Relaxed structures: I4/mmm La2BiO2(101) on I-42d ZnGeP2(110)

4 cells of La2BiO2(101) on 3 of ZnGeP2(110), with [11-1] along [1-10]; the film is strained by +3.4% and −0.2% in the plane and −1.6% along its normal. The learned potential PET-MAD placed the film on the substrate, for up to three pairs of terminations. DFT then relaxed up to 6 Å on each side of the interface, with the rest of the substrate held and the rest of the film rigid, and the same atoms of each slab alone.

The interface (12 Bi, 36 Ge, 24 La, 24 O, 72 P and 36 Zn atoms), relaxed in r2SCAN+rVV10:
204
Lattice="4.4856 6.2368 0 -15.2501 6.2368 0 0 0 48" pbc="T T F"
P -3.395 2.4 7.417
P -12.067 8.637 7.417
P -5.488 8.637 7.417
P -7.687 5.587 7.655
P -1.108 5.587 7.655
P -9.78 11.824 7.655
Zn -7.957 3.268 8.122
Zn -1.378 3.268 8.122
Ge -12.23 6.553 8.142
Ge -5.652 6.553 8.142
Ge 0.927 6.553 8.142
Zn -10.05 9.505 8.122
Zn -4.292 3.079 9.553
P -10.889 5.442 9.646
P -4.31 5.442 9.646
P 2.269 5.442 9.646
Ge -8.703 6.244 9.644
Ge -2.125 6.244 9.644
Ge 4.454 6.244 9.644
Zn -12.963 9.316 9.553
Zn -6.385 9.316 9.553
P 0.045 2.339 9.705
P -8.626 8.576 9.705
P -2.048 8.576 9.705
P -3.247 2.358 11.588
Ge -7.623 3.129 11.601
Ge -1.044 3.129 11.601
P -7.618 5.459 11.578
P -1.039 5.459 11.578
Zn -11.976 6.234 11.608
Zn -5.397 6.234 11.608
Zn 1.181 6.234 11.608
P -11.919 8.594 11.588
P -5.34 8.594 11.588
Ge -9.716 9.366 11.601
P -9.71 11.696 11.578
Zn 0 0 13.514
P 0.047 2.352 13.498
Ge -4.336 3.118 13.514
Ge 2.243 3.118 13.514
P -10.886 5.444 13.53
P -4.308 5.444 13.53
P 2.271 5.444 13.53
Zn -8.672 6.237 13.514
Zn -2.093 6.237 13.514
P -8.625 8.589 13.498
P -2.046 8.589 13.498
Ge -6.429 9.355 13.514
P -3.261 2.326 15.418
Zn -7.625 3.118 15.434
Zn -1.047 3.118 15.434
Ge -11.961 6.237 15.434
Ge -5.382 6.237 15.434
Ge 1.196 6.237 15.434
P -11.933 8.562 15.418
P -5.354 8.562 15.418
Zn -9.718 9.355 15.434
P -7.578 5.47 15.451
P -1 5.47 15.451
P -9.671 11.707 15.451
P -10.867 5.47 17.339
P -4.289 5.47 17.339
P 2.29 5.47 17.339
Ge 0 0 17.355
P 0.028 2.326 17.371
Zn -4.336 3.118 17.355
Zn 2.243 3.118 17.355
Ge -8.672 6.237 17.355
Ge -2.093 6.237 17.355
P -8.643 8.562 17.371
P -2.065 8.562 17.371
Zn -6.429 9.355 17.355
P -3.242 2.352 19.292
Ge -7.625 3.118 19.276
Ge -1.047 3.118 19.276
P -7.597 5.444 19.259
P -1.018 5.444 19.259
Zn -11.961 6.237 19.276
Zn -5.382 6.237 19.276
Zn 1.196 6.237 19.276
P -11.914 8.589 19.292
P -5.335 8.589 19.292
Ge -9.718 9.355 19.276
P -9.69 11.681 19.259
Zn 0 0 21.196
P 0.047 2.352 21.18
Ge -4.336 3.118 21.196
Ge 2.243 3.118 21.196
P -10.886 5.444 21.212
P -4.308 5.444 21.212
P 2.271 5.444 21.212
Zn -8.672 6.237 21.196
Zn -2.093 6.237 21.196
P -8.625 8.589 21.18
P -2.046 8.589 21.18
Ge -6.429 9.355 21.196
P -3.261 2.326 23.101
Zn -7.625 3.118 23.117
Zn -1.047 3.118 23.117
P -7.578 5.47 23.133
P -1 5.47 23.133
Ge -11.961 6.237 23.117
Ge -5.382 6.237 23.117
Ge 1.196 6.237 23.117
P -11.933 8.562 23.101
P -5.354 8.562 23.101
Zn -9.718 9.355 23.117
P -9.671 11.707 23.133
P 0.045 2.31 25.013
Zn -4.369 3.141 25.024
P -10.852 5.472 25.03
P 2.273 5.474 25.045
Ge 4.468 6.234 25.002
Ge -2.109 6.263 25.006
P -2.094 8.587 25.047
P -4.307 5.478 25.058
Ge -8.638 6.24 25.062
P -8.655 8.573 25.069
Zn -13.001 9.349 25.058
Zn -6.426 9.342 25.064
P -0.928 5.427 26.847
Ge -1.081 3.109 26.872
P -9.685 11.682 26.897
P -3.287 2.47 26.986
P -7.588 5.423 27.012
Zn -11.954 6.2 26.974
Zn 1.248 6.388 26.982
P -5.405 8.491 26.993
P -11.944 8.597 27.05
Ge -9.742 9.347 26.993
Ge -3.222 9.321 26.982
Zn -5.306 6.153 27.154
Zn -2.448 6.16 28.369
Zn -0.291 0.184 28.45
Zn -9.216 6.316 28.46
P -1.835 8.426 28.589
P 0.007 2.482 28.843
Ge 2.165 3.484 28.756
P -11.19 5.186 28.933
P -8.829 8.588 28.964
Ge -6.51 9.076 29.003
Ge -4.145 3.047 29.13
P 2.12 5.743 29.097
P -4.406 5.419 29.276
O -12.658 9.386 30.526
O -0.575 6.409 31.015
La -11.942 7.247 31.045
O -7.471 3.494 31.096
La 0.075 4.334 31.23
O -9.837 6.58 31.235
La -2.601 7.473 31.326
La -9.491 4.35 31.379
La -3.447 1.413 32.184
La -5.906 4.649 32.309
La -11.455 10.801 32.253
La -8.508 7.882 32.388
O 1.622 5.354 32.618
O -10.818 8.657 32.642
O -5.489 2.346 32.711
O -7.947 5.605 32.797
Bi 0.547 1.483 33.507
Bi -8.004 11.336 33.639
Bi -2.298 4.704 33.715
Bi -5.073 8.088 33.814
O -9.067 7.431 34.634
O 0.807 7.353 34.577
O -11.797 10.513 34.569
O -6.339 4.262 34.653
La -8.521 5.115 35.001
La 1.277 5.095 34.999
La -11.261 8.234 34.959
La -1.387 8.213 35.012
La -2.327 2.299 36.246
La -5.019 5.417 36.246
La -7.71 8.536 36.246
La -10.401 11.654 36.246
O -4.544 3.127 36.529
O -7.235 6.245 36.529
O 2.633 6.245 36.529
O -9.926 9.363 36.529
Bi 1.296 2.499 37.743
Bi -11.263 5.617 37.743
Bi -1.395 5.617 37.743
Bi -4.086 8.736 37.743
O -2.767 1.928 38.494
O -5.458 5.046 38.494
O -8.149 8.165 38.494
O -10.84 11.283 38.494
La -4.998 2.734 38.88
La -7.689 5.852 38.88
La 2.179 5.852 38.88
La -10.38 8.97 38.88
La -1.615 2.88 40.28
La -14.174 5.999 40.28
La -4.306 5.998 40.28
La -6.997 9.117 40.28
O -1.038 0.667 40.474
O -3.729 3.785 40.474
O -6.42 6.904 40.474
O -9.111 10.022 40.474
Bi 1.916 3.028 40.64
Bi -10.643 6.147 40.64
Bi -0.775 6.147 40.64
Bi -3.466 9.265 40.64

The strained slab of I4/mmm La2BiO2(101) alone (12 Bi, 24 La and 24 O atoms), relaxed in r2SCAN+rVV10:
60
Lattice="4.4856 6.2368 0 -15.2501 6.2368 0 0 0 23.04" pbc="T T F"
O -7.347 3.452 6.678
O -10.03 6.582 6.667
O -0.182 6.569 6.68
O -12.73 9.695 6.669
La -9.455 4.356 7.087
La 0.4 4.353 7.093
La -12.142 7.477 7.082
La -2.295 7.466 7.106
La -3.3 1.492 8.282
La -5.981 4.609 8.282
La -8.668 7.733 8.279
La -11.372 10.848 8.277
O -5.496 2.315 8.575
O -8.177 5.442 8.564
O 1.685 5.441 8.564
O -10.869 8.563 8.56
Bi 0.272 1.669 9.211
Bi -2.423 4.777 9.21
Bi -5.134 7.92 9.206
Bi -7.806 11.031 9.201
O -6.442 4.209 10.483
O -9.136 7.326 10.481
O 0.731 7.321 10.485
O -11.824 10.444 10.481
La -8.638 5.036 10.936
La 1.229 5.033 10.939
La -11.327 8.154 10.935
La -1.461 8.152 10.945
La -2.311 2.308 12.026
La -5.002 5.426 12.026
La -7.693 8.544 12.026
La -10.384 11.663 12.026
O -4.528 3.135 12.309
O -7.219 6.254 12.309
O 2.649 6.254 12.309
O -9.91 9.372 12.309
Bi 1.313 2.508 13.524
Bi -11.246 5.626 13.524
Bi -1.379 5.626 13.524
Bi -4.07 8.744 13.524
O -2.75 1.937 14.274
O -5.441 5.055 14.274
O -8.133 8.174 14.274
O -10.824 11.292 14.274
La -4.981 2.743 14.66
La -7.673 5.861 14.66
La 2.195 5.861 14.66
La -10.364 8.979 14.66
La -1.599 2.889 16.061
La -14.158 6.007 16.061
La -4.29 6.007 16.061
La -6.981 9.126 16.061
O -1.021 0.676 16.255
O -3.713 3.794 16.255
O -6.404 6.912 16.255
O -9.095 10.031 16.255
Bi 1.933 3.037 16.421
Bi -10.627 6.155 16.421
Bi -0.759 6.155 16.421
Bi -3.45 9.274 16.421

The interface (12 Bi, 36 Ge, 24 La, 24 O, 72 P and 36 Zn atoms), relaxed in r2SCAN+rVV10:
204
Lattice="4.4856 6.2368 0 -15.2501 6.2368 0 0 0 48" pbc="T T F"
P -3.395 2.4 6.927
P -12.067 8.637 6.927
P -5.488 8.637 6.927
P -7.687 5.587 7.165
P -1.108 5.587 7.165
P -9.78 11.824 7.165
Zn -7.957 3.268 7.631
Zn -1.378 3.268 7.631
Zn -10.05 9.505 7.631
Ge -12.23 6.553 7.651
Ge -5.652 6.553 7.651
Ge 0.927 6.553 7.651
Zn -4.292 3.079 9.063
Zn -12.963 9.316 9.063
Zn -6.385 9.316 9.063
P 0.045 2.339 9.214
P -10.889 5.442 9.156
P -4.31 5.442 9.156
P 2.269 5.442 9.156
Ge -8.703 6.244 9.154
Ge -2.125 6.244 9.154
Ge 4.454 6.244 9.154
P -8.626 8.576 9.214
P -2.048 8.576 9.214
P -3.247 2.358 11.098
Ge -7.623 3.129 11.111
Ge -1.044 3.129 11.111
P -7.618 5.459 11.088
P -1.039 5.459 11.088
Zn -11.976 6.234 11.117
Zn -5.397 6.234 11.117
Zn 1.181 6.234 11.117
P -11.919 8.594 11.098
P -5.34 8.594 11.098
Ge -9.716 9.366 11.111
P -9.71 11.696 11.088
Zn 0 0 13.024
P 0.047 2.352 13.008
Ge -4.336 3.118 13.024
Ge 2.243 3.118 13.024
P -10.886 5.444 13.04
P -4.308 5.444 13.04
P 2.271 5.444 13.04
Zn -8.672 6.237 13.024
Zn -2.093 6.237 13.024
P -8.625 8.589 13.008
P -2.046 8.589 13.008
Ge -6.429 9.355 13.024
P -3.261 2.326 14.928
Zn -7.625 3.118 14.944
Zn -1.047 3.118 14.944
Ge -11.961 6.237 14.944
Ge -5.382 6.237 14.944
Ge 1.196 6.237 14.944
P -11.933 8.562 14.928
P -5.354 8.562 14.928
Zn -9.718 9.355 14.944
P -7.578 5.47 14.96
P -1 5.47 14.96
P -9.671 11.707 14.96
P -10.867 5.47 16.849
P -4.289 5.47 16.849
P 2.29 5.47 16.849
Ge 0 0 16.865
P 0.028 2.326 16.881
Zn -4.336 3.118 16.865
Zn 2.243 3.118 16.865
Ge -8.672 6.237 16.865
Ge -2.093 6.237 16.865
P -8.643 8.562 16.881
P -2.065 8.562 16.881
Zn -6.429 9.355 16.865
P -3.242 2.352 18.801
Ge -7.625 3.118 18.785
Ge -1.047 3.118 18.785
P -7.597 5.444 18.769
P -1.018 5.444 18.769
Zn -11.961 6.237 18.785
Zn -5.382 6.237 18.785
Zn 1.196 6.237 18.785
P -11.914 8.589 18.801
P -5.335 8.589 18.801
Ge -9.718 9.355 18.785
P -9.69 11.681 18.769
Zn 0 0 20.706
P 0.047 2.352 20.69
Ge -4.336 3.118 20.706
Ge 2.243 3.118 20.706
P -10.886 5.444 20.722
P -4.308 5.444 20.722
P 2.271 5.444 20.722
Zn -8.672 6.237 20.706
Zn -2.093 6.237 20.706
P -8.625 8.589 20.69
P -2.046 8.589 20.69
Ge -6.429 9.355 20.706
P -3.261 2.326 22.61
Zn -7.625 3.118 22.627
Zn -1.047 3.118 22.627
P -7.578 5.47 22.643
P -1 5.47 22.643
Ge -11.961 6.237 22.627
Ge -5.382 6.237 22.627
Ge 1.196 6.237 22.627
P -11.933 8.562 22.61
P -5.354 8.562 22.61
Zn -9.718 9.355 22.627
P -9.671 11.707 22.643
Zn -4.362 3.147 24.494
P 2.311 5.44 24.507
P -4.29 5.476 24.535
Ge -2.097 6.248 24.518
Ge -8.686 6.252 24.534
P -2.057 8.56 24.53
Zn -6.468 9.361 24.541
P 0.041 2.323 24.571
P -10.892 5.49 24.576
P -8.688 8.587 24.633
Zn -12.967 9.329 24.592
Ge -10.742 12.462 24.567
P -3.295 2.331 26.39
P -7.569 5.382 26.4
P -1.011 5.454 26.414
Zn 1.225 6.239 26.4
P -5.353 8.506 26.441
Ge -3.193 9.29 26.404
Ge -1.089 3.127 26.453
Zn -5.345 6.137 26.547
Zn -11.958 6.347 26.544
P -9.652 11.699 26.511
P -11.96 8.699 26.625
Ge -9.696 9.327 26.654
Zn -2.485 6.171 28.044
Zn -8.895 6.331 28.005
Zn -0.234 0.321 28.058
Ge -4.374 3.02 28.326
P 2.204 5.527 28.418
P -2.179 8.48 28.398
Ge -6.203 9.45 28.386
P -0.131 2.608 28.475
P -10.997 5.501 28.53
P -4.505 5.296 28.614
P -8.458 8.597 28.579
Ge 2.207 3.127 28.667
Bi 0.858 7.028 30.142
Bi -3.969 9.469 30.243
Bi 3.838 6.43 31.205
Bi -11.8 5.045 31.303
La -9.078 6.974 31.26
La -1.431 3.572 31.429
O -3.004 5.214 31.446
O -6.783 6.87 31.433
O 0.801 3.733 31.536
La -5.343 5.144 31.538
O -10.652 8.571 31.489
La -12.888 8.264 31.632
La -2.401 6.814 32.935
La -6.156 8.441 32.958
La 1.383 5.225 33.129
La -10.001 10.031 33.058
O -4.696 6.576 33.327
O -8.5 8.17 33.333
O -0.951 4.978 33.377
O -12.361 9.66 33.489
Bi -0.323 1.058 34.234
Bi -4.262 2.658 34.163
Bi -7.407 3.914 34.237
Bi -11.458 5.624 34.485
O -2.615 6.263 35.319
O -6.397 7.845 35.311
O 1.15 4.661 35.432
O -10.232 9.379 35.376
La -8.744 7.541 35.541
La -1.21 4.404 35.606
La -4.949 5.987 35.584
La -12.578 9.029 35.662
La 1.879 6.389 36.79
La -1.934 7.948 36.79
La -5.746 9.507 36.79
La -9.559 11.066 36.79
O -0.452 6.118 37.232
O -4.264 7.677 37.232
O -8.077 9.236 37.232
O -11.889 10.796 37.232
Bi 0.303 2.213 38.626
Bi -3.51 3.772 38.626
Bi -7.322 5.331 38.626
Bi -11.135 6.89 38.626
O 1.66 5.868 39.162
O -2.153 7.427 39.162
O -5.965 8.986 39.162
O -9.778 10.545 39.162
La -0.675 5.597 39.455
La -4.488 7.156 39.455
La -8.3 8.715 39.455
La -12.113 10.274 39.455
La -2.218 1.153 40.666
La -6.031 2.712 40.666
La -9.843 4.271 40.666
La -13.656 5.83 40.666
O 3.792 5.675 41.084
O -0.02 7.234 41.084
O -3.833 8.793 41.084
O -7.645 10.352 41.084

The strained slab of I4/mmm La2BiO2(101) alone (12 Bi, 24 La and 24 O atoms), relaxed in r2SCAN+rVV10:
60
Lattice="4.4856 6.2368 0 -15.2501 6.2368 0 0 0 23.04" pbc="T T F"
Bi -0.348 0.183 6.709
Bi -4.215 1.761 6.7
Bi -8.121 3.355 6.695
Bi -11.924 4.92 6.708
O 0.866 3.753 6.775
O -2.961 5.283 6.787
O -6.778 6.834 6.801
O -10.565 8.412 6.793
La -1.422 3.572 6.988
La -5.252 5.103 7.002
La -9.058 6.672 7.009
La -12.847 8.291 6.958
La 1.454 5.275 8.392
La -2.37 6.829 8.367
La -6.187 8.367 8.399
La -9.989 9.917 8.426
O -0.895 4.941 8.786
O -4.717 6.489 8.793
O -8.529 8.038 8.814
O -12.339 9.608 8.799
Bi -0.162 0.993 9.636
Bi -3.957 2.545 9.617
Bi -7.711 4.066 9.622
Bi -11.555 5.639 9.647
O 1.213 4.686 10.747
O -2.593 6.253 10.74
O -6.409 7.795 10.758
O -10.231 9.345 10.77
La -1.13 4.395 11.002
La -4.935 5.948 11.012
La -8.756 7.49 11.032
La -12.579 9.055 11.016
La 1.904 6.398 12.124
La -1.908 7.957 12.124
La -5.721 9.516 12.124
La -9.534 11.075 12.124
O -0.426 6.127 12.566
O -4.239 7.686 12.566
O -8.051 9.245 12.566
O -11.864 10.805 12.566
Bi 0.328 2.221 13.959
Bi -3.484 3.781 13.959
Bi -7.297 5.34 13.959
Bi -11.109 6.899 13.959
O 1.685 5.877 14.495
O -2.127 7.436 14.495
O -5.94 8.995 14.495
O -9.752 10.554 14.495
La -0.65 5.605 14.788
La -4.462 7.165 14.788
La -8.275 8.724 14.788
La -12.087 10.283 14.788
La -2.193 1.161 15.999
La -6.005 2.721 15.999
La -9.818 4.28 15.999
La -13.631 5.839 15.999
O 3.818 5.683 16.417
O 0.005 7.243 16.417
O -3.807 8.802 16.417
O -7.62 10.361 16.417
